Relaxed surfaces of ZrTiN (Pmmn)

Miller indices refer to the conventional cell with roughly a = 3.2 Å, b = 4.1 Å, c = 6.6 Å. A slab's termination, or an adsorbate's site, needn't be the most stable one. Unless it was free, the lattice is the bulk crystal's, which may come from another functional.

A (102) slab (10 N, 10 Ti and 10 Zr atoms), relaxed in r2SCAN:
30
Lattice="4.108 0 0 0 9.1924 0 0 0 24.4656" pbc="T T F"
N 3.081 2.305 7.549
Zr 3.081 4.489 7.6
N 1.027 0.151 7.706
Ti 1.027 2.2 7.739
Zr 1.027 7.162 7.77
Ti 3.081 0.306 7.918
Ti 1.027 0.096 9.889
Zr 3.081 2.456 9.9
Zr 1.027 4.897 9.91
N 3.081 0.179 9.977
N 1.027 7.157 9.979
Ti 3.081 7.279 10.066
Ti 1.027 7.05 12.075
Zr 3.081 0.204 12.176
N 3.081 7.138 12.208
Zr 1.027 2.715 12.289
N 1.027 4.973 12.258
Ti 3.081 5.061 12.391
Ti 1.027 4.832 14.4
N 1.027 2.74 14.489
N 3.081 4.955 14.487
Zr 1.027 0.463 14.565
Ti 3.081 2.823 14.577
Zr 3.081 7.214 14.556
Ti 1.027 2.613 16.548
Ti 3.081 0.719 16.727
Zr 3.081 4.95 16.696
N 3.081 2.768 16.759
N 1.027 0.614 16.916
Zr 1.027 7.623 16.866

A (001) slab (8 N, 8 Ti and 8 Zr atoms), relaxed in r2SCAN:
24
Lattice="3.1867 0 0 0 8.216 0 0 0 26.3569" pbc="T T F"
Zr 2.384 2.895 7.54
Zr 2.384 7.333 7.562
N 0.79 3.059 9.01
N 0.79 7.189 9.045
Ti 0.79 5.124 9.202
Ti 0.79 1.014 9.314
Ti 2.384 3.08 10.454
Ti 2.384 7.167 10.481
N 2.384 5.119 10.592
N 2.384 1.017 10.708
Zr 0.79 5.085 12.203
Zr 0.79 1.078 12.253
Zr 2.384 3.126 14.14
Zr 2.384 7.134 14.09
N 0.79 7.195 15.635
N 0.79 3.093 15.753
Ti 0.79 1.045 15.862
Ti 0.79 5.132 15.889
Ti 2.384 7.198 17.028
Ti 2.384 3.088 17.142
N 2.384 1.023 17.299
N 2.384 5.153 17.333
Zr 0.79 0.876 18.782
Zr 0.79 5.32 18.803

A (010) slab (8 N, 8 Ti and 8 Zr atoms), relaxed in r2SCAN:
24
Lattice="3.1867 0 0 0 6.6242 0 0 0 29.378" pbc="T T F"
N 2.39 2.635 7.389
Zr 0.797 1.031 7.637
Ti 0.797 3.933 7.583
Ti 2.39 2.686 9.557
N 0.797 4.096 9.563
Zr 2.39 5.726 9.588
Zr 0.797 0.948 11.62
N 2.39 2.549 11.604
Ti 0.797 3.946 11.6
Ti 2.39 2.69 13.657
N 0.797 4.084 13.665
Zr 2.39 5.675 13.66
Zr 0.797 0.949 15.718
N 2.39 2.54 15.713
Ti 0.797 3.934 15.721
Ti 2.39 2.678 17.778
N 0.797 4.075 17.774
Zr 2.39 5.676 17.758
Zr 0.797 0.899 19.79
N 2.39 2.528 19.815
Ti 0.797 3.938 19.821
Zr 2.39 5.593 21.741
Ti 2.39 2.691 21.795
N 0.797 3.99 21.989

A (101) slab (10 N, 10 Ti and 10 Zr atoms), relaxed in r2SCAN:
30
Lattice="4.108 0 0 0 7.3509 0 0 0 28.7425" pbc="T T F"
Zr 3.081 3.864 7.589
N 3.081 1.882 8.257
Ti 1.027 1.862 8.467
N 1.027 7.27 9.076
Ti 3.081 0.091 9.156
Zr 1.027 5.135 9.62
Zr 3.081 2.755 10.443
Ti 1.027 0.466 11.128
N 3.081 0.575 11.162
N 1.027 5.851 11.853
Ti 3.081 5.975 11.96
Zr 1.027 3.74 12.618
Zr 3.081 1.33 13.266
Ti 1.027 6.417 13.933
N 3.081 6.536 13.991
N 1.027 4.465 14.751
Ti 3.081 4.584 14.81
Zr 1.027 2.32 15.476
Zr 3.081 7.261 16.125
Ti 1.027 5.026 16.782
N 3.081 5.15 16.889
N 1.027 3.075 17.58
Ti 3.081 3.184 17.614
Zr 1.027 0.895 18.299
Zr 3.081 5.866 19.123
Ti 1.027 3.559 19.587
N 3.081 3.731 19.666
Ti 3.081 1.789 20.275
N 1.027 1.769 20.486
Zr 1.027 7.137 21.154
